Relaxed structures: P63/mmc MnBi(10-10) on I4/mmm SrGa4(101)

2 cells of MnBi(10-10) on 2 of SrGa4(101), with [1-210] along [010]; the film is strained by +2.9% and −4.0% in the plane and +0.6% along its normal. The learned potential PET-MAD placed the film on the substrate, for up to three pairs of terminations. DFT then relaxed up to 6 Å on each side of the interface, with the rest of the substrate held and the rest of the film rigid, and the same atoms of each slab alone.

The interface (16 Bi, 24 Ga, 16 Mn and 6 Sr atoms), relaxed in r2SCAN+rVV10:
62
Lattice="4.4052 0 0 0 11.5182 0 0 0 40.32" pbc="T T F"
Ga 0.009 0.032 7.151
Ga 2.211 5.791 7.151
Ga 0.012 4.669 7.379
Ga 2.214 10.428 7.379
Sr 2.211 2.312 8.447
Sr 0.008 8.071 8.447
Ga 2.196 5.686 9.719
Ga 4.398 11.445 9.719
Ga 4.398 4.346 10.07
Ga 2.196 10.105 10.07
Ga 0.006 2.073 11.135
Ga 2.208 7.832 11.135
Ga 2.205 0.726 11.633
Ga 0.003 6.485 11.633
Sr 2.203 4.074 12.681
Sr 0 9.833 12.681
Ga 0.024 1.681 13.739
Ga 2.168 7.44 13.735
Ga 2.244 0.36 14.199
Ga 4.352 6.117 14.194
Ga 4.36 3.816 15.246
Ga 2.243 9.575 15.239
Ga 2.158 2.496 15.801
Ga 0.034 8.257 15.794
Sr 0.088 0.069 16.683
Sr 2.106 5.838 16.666
Ga 4.245 3.329 17.845
Ga 2.315 9.074 17.837
Ga 2.047 2.257 18.566
Ga 0.104 8.002 18.558
Bi 3.093 11.18 19.642
Bi 3.403 5.415 19.658
Mn 1.142 3.847 20.638
Mn 0.953 9.607 20.629
Mn 1.013 1.057 20.798
Mn 1.08 6.813 20.802
Bi 3.284 2.492 21.988
Bi 3.214 8.251 21.985
Bi 1.048 5.322 23.24
Bi 1.036 11.08 23.237
Mn 3.242 1.017 24.459
Mn 3.25 3.896 24.479
Mn 3.246 6.777 24.458
Mn 3.238 9.655 24.477
Bi 1.042 2.451 25.698
Bi 1.042 8.21 25.698
Bi 3.244 5.331 26.941
Bi 3.244 11.09 26.941
Mn 1.042 1.011 28.183
Mn 1.042 3.891 28.183
Mn 1.042 6.77 28.183
Mn 1.042 9.65 28.183
Bi 3.244 2.451 29.426
Bi 3.244 8.21 29.426
Bi 1.042 5.331 30.669
Bi 1.042 11.09 30.669
Mn 3.244 1.011 31.911
Mn 3.244 3.891 31.911
Mn 3.244 6.77 31.911
Mn 3.244 9.65 31.911
Bi 1.042 2.451 33.154
Bi 1.042 8.21 33.154

The slab of I4/mmm SrGa4(101) alone (24 Ga and 6 Sr atoms), relaxed in r2SCAN+rVV10:
30
Lattice="4.4052 0 0 0 11.5182 0 0 0 25.6" pbc="T T F"
Ga 0.009 0.032 7.28
Ga 2.211 5.791 7.28
Ga 0.012 4.669 7.507
Ga 2.214 10.428 7.507
Sr 2.211 2.312 8.575
Sr 0.008 8.071 8.575
Ga 2.196 5.686 9.847
Ga 4.398 11.445 9.847
Ga 4.398 4.346 10.198
Ga 2.196 10.105 10.198
Ga 0.006 2.073 11.264
Ga 2.208 7.832 11.264
Ga 2.205 0.726 11.761
Ga 0.003 6.485 11.761
Sr 2.203 4.074 12.809
Sr 0 9.833 12.809
Ga 4.372 1.661 13.849
Ga 2.205 7.42 13.848
Ga 2.157 0.33 14.36
Ga 0.004 6.087 14.359
Ga 0.061 3.81 15.438
Ga 2.184 9.57 15.435
Ga 2.256 2.513 15.727
Ga 4.389 8.272 15.726
Sr 4.377 0.127 17.008
Sr 2.181 5.896 17.008
Ga 4.27 3.551 18.181
Ga 2.192 9.31 18.192
Ga 2.066 2.469 18.327
Ga 4.395 8.227 18.334

The strained slab of P63/mmc MnBi(10-10) alone (16 Bi and 16 Mn atoms), relaxed in r2SCAN+rVV10:
32
Lattice="4.4052 0 0 0 11.5182 0 0 0 26.88" pbc="T T F"
Bi 3.243 5.325 6.666
Bi 3.243 11.084 6.666
Mn 1.04 0.951 7.907
Mn 1.04 3.939 7.907
Mn 1.04 6.71 7.907
Mn 1.04 9.698 7.907
Bi 3.243 2.445 9.005
Bi 3.243 8.204 9.005
Bi 1.04 5.325 10.43
Bi 1.04 11.085 10.43
Mn 3.242 1.017 11.575
Mn 3.242 3.876 11.575
Mn 3.242 6.776 11.575
Mn 3.242 9.635 11.575
Bi 1.039 2.447 12.819
Bi 1.039 8.207 12.819
Bi 3.242 5.327 14.061
Bi 3.242 11.086 14.061
Mn 1.039 1.008 15.304
Mn 1.039 3.887 15.304
Mn 1.039 6.767 15.304
Mn 1.039 9.646 15.304
Bi 3.242 2.447 16.547
Bi 3.242 8.207 16.547
Bi 1.039 5.327 17.789
Bi 1.039 11.086 17.789
Mn 3.242 1.008 19.032
Mn 3.242 3.887 19.032
Mn 3.242 6.767 19.032
Mn 3.242 9.646 19.032
Bi 1.039 2.447 20.275
Bi 1.039 8.207 20.275

The interface (16 Bi, 24 Ga, 16 Mn and 6 Sr atoms), relaxed in r2SCAN+rVV10:
62
Lattice="4.4052 0 0 0 11.5182 0 0 0 40.32" pbc="T T F"
Sr 2.199 0.564 7.196
Sr 4.402 6.323 7.196
Ga 2.2 3.933 7.74
Ga 4.403 9.692 7.74
Ga 4.404 2.725 8.422
Ga 2.201 8.484 8.422
Ga 4.403 0.328 9.493
Ga 2.2 6.087 9.493
Ga 4.401 4.756 10.044
Ga 2.198 10.515 10.044
Sr 2.2 2.369 11.038
Sr 4.403 8.128 11.038
Ga 2.202 5.69 12.082
Ga 4.404 11.45 12.082
Ga 0 4.386 12.618
Ga 2.203 10.145 12.618
Ga 0.026 2.101 13.624
Ga 2.176 7.848 13.623
Ga 2.222 0.788 14.047
Ga 4.387 6.529 14.079
Sr 2.242 4.043 15.22
Sr 4.356 9.813 15.194
Ga 2.321 7.362 16.25
Ga 4.281 1.625 16.253
Ga 2.071 0.359 16.645
Ga 0.123 6.122 16.714
Ga 2.024 9.585 17.739
Ga 0.199 3.822 17.811
Ga 4.222 8.473 18.412
Ga 2.406 2.755 18.462
Bi 1.343 0.233 19.567
Bi 1.192 5.991 19.585
Mn 3.474 10.13 20.532
Mn 3.454 4.391 20.574
Mn 3.471 1.6 20.736
Mn 3.47 7.342 20.748
Bi 1.257 3.047 21.914
Bi 1.276 8.797 21.902
Bi 3.478 0.107 23.172
Bi 3.462 5.868 23.175
Mn 1.274 1.573 24.391
Mn 1.264 4.45 24.419
Mn 1.264 7.334 24.39
Mn 1.275 10.211 24.415
Bi 3.472 3.007 25.637
Bi 3.472 8.766 25.637
Bi 1.27 0.127 26.88
Bi 1.27 5.886 26.88
Mn 3.472 1.567 28.122
Mn 3.472 4.447 28.122
Mn 3.472 7.326 28.122
Mn 3.472 10.206 28.122
Bi 1.27 3.007 29.365
Bi 1.27 8.766 29.365
Bi 3.472 0.127 30.608
Bi 3.472 5.886 30.608
Mn 1.27 1.567 31.85
Mn 1.27 4.447 31.85
Mn 1.27 7.326 31.85
Mn 1.27 10.206 31.85
Bi 3.472 3.007 33.093
Bi 3.472 8.766 33.093

The slab of I4/mmm SrGa4(101) alone (24 Ga and 6 Sr atoms), relaxed in r2SCAN+rVV10:
30
Lattice="4.4052 0 0 0 11.5182 0 0 0 24" pbc="T T F"
Sr 2.199 0.564 6.546
Sr 4.402 6.323 6.546
Ga 2.2 3.933 7.091
Ga 4.403 9.692 7.091
Ga 4.404 2.725 7.773
Ga 2.201 8.484 7.773
Ga 4.403 0.328 8.844
Ga 2.2 6.087 8.844
Ga 4.401 4.756 9.395
Ga 2.198 10.515 9.395
Sr 2.2 2.369 10.388
Sr 4.403 8.128 10.388
Ga 2.202 5.69 11.433
Ga 4.404 11.45 11.433
Ga 0 4.386 11.969
Ga 2.203 10.145 11.969
Ga 4.403 2.048 12.9
Ga 2.201 7.807 12.9
Ga 2.201 0.74 13.563
Ga 4.403 6.499 13.563
Sr 2.201 4.079 14.452
Sr 4.403 9.838 14.452
Ga 4.403 1.551 15.497
Ga 2.2 7.31 15.497
Ga 2.199 0.22 16.299
Ga 4.402 5.979 16.299
Ga 4.403 3.624 17.058
Ga 2.201 9.383 17.058
Ga 2.201 2.457 17.475
Ga 4.404 8.216 17.475

The interface (16 Bi, 24 Ga, 16 Mn and 6 Sr atoms), relaxed in r2SCAN+rVV10:
62
Lattice="4.4052 0 0 0 11.5182 0 0 0 40.32" pbc="T T F"
Ga 2.2 3.98 6.822
Ga 4.402 9.739 6.822
Ga 4.403 2.837 7.244
Ga 2.2 8.596 7.244
Ga 4.402 0.451 7.992
Ga 2.199 6.21 7.992
Ga 4.403 4.915 8.812
Ga 2.2 10.674 8.812
Sr 2.202 2.365 9.818
Sr 4.405 8.124 9.818
Ga 2.202 5.699 10.714
Ga 0 11.458 10.714
Ga 0.001 4.411 11.389
Ga 2.204 10.17 11.389
Ga 0 2.078 12.312
Ga 2.203 7.837 12.312
Ga 2.205 0.777 12.932
Ga 4.397 6.532 12.942
Sr 2.167 4.12 13.898
Sr 0.02 9.886 13.889
Ga 0.021 1.659 14.898
Ga 2.155 7.414 14.885
Ga 2.247 0.371 15.614
Ga 4.334 6.132 15.625
Ga 2.225 9.498 16.435
Ga 4.349 3.738 16.462
Ga 2.176 2.559 17.09
Ga 4.402 8.343 17.064
Sr 0.066 0.129 18.025
Sr 2.123 5.908 18.013
Bi 0.997 3.066 19.803
Bi 0.894 8.753 19.828
Mn 3.159 1.591 21.06
Mn 3.155 4.499 21.088
Mn 3.134 7.334 21.106
Mn 3.139 10.252 21.064
Bi 0.952 0.165 22.261
Bi 0.938 5.916 22.284
Bi 3.155 3.042 23.581
Bi 3.144 8.811 23.586
Mn 0.949 1.599 24.761
Mn 0.952 4.485 24.773
Mn 0.947 7.362 24.765
Mn 0.943 10.251 24.767
Bi 3.15 0.165 26.006
Bi 3.15 5.924 26.006
Bi 0.948 3.045 27.248
Bi 0.948 8.804 27.248
Mn 3.15 1.605 28.491
Mn 3.15 4.484 28.491
Mn 3.15 7.364 28.491
Mn 3.15 10.243 28.491
Bi 0.948 0.165 29.734
Bi 0.948 5.924 29.734
Bi 3.15 3.045 30.977
Bi 3.15 8.804 30.977
Mn 0.948 1.605 32.219
Mn 0.948 4.484 32.219
Mn 0.948 7.364 32.219
Mn 0.948 10.243 32.219
Bi 3.15 0.165 33.462
Bi 3.15 5.924 33.462

The slab of I4/mmm SrGa4(101) alone (24 Ga and 6 Sr atoms), relaxed in r2SCAN+rVV10:
30
Lattice="4.4052 0 0 0 11.5182 0 0 0 24" pbc="T T F"
Ga 2.2 3.98 6.534
Ga 4.402 9.739 6.534
Ga 4.403 2.837 6.956
Ga 2.2 8.596 6.956
Ga 4.402 0.451 7.704
Ga 2.199 6.21 7.704
Ga 4.403 4.915 8.524
Ga 2.2 10.674 8.524
Sr 2.202 2.365 9.53
Sr 4.405 8.124 9.53
Ga 2.202 5.699 10.426
Ga 0 11.458 10.426
Ga 0.001 4.411 11.101
Ga 2.204 10.17 11.101
Ga 0 2.078 12.024
Ga 2.203 7.837 12.024
Ga 2.202 0.771 12.574
Ga 4.405 6.531 12.574
Sr 2.2 4.113 13.589
Sr 4.403 9.873 13.589
Ga 4.401 1.709 14.602
Ga 2.198 7.468 14.601
Ga 2.198 0.365 15.21
Ga 4.4 6.124 15.21
Ga 4.401 3.741 16.228
Ga 2.198 9.5 16.227
Ga 2.199 2.546 16.895
Ga 4.401 8.306 16.894
Sr 4.401 0.185 17.491
Sr 2.198 5.945 17.491
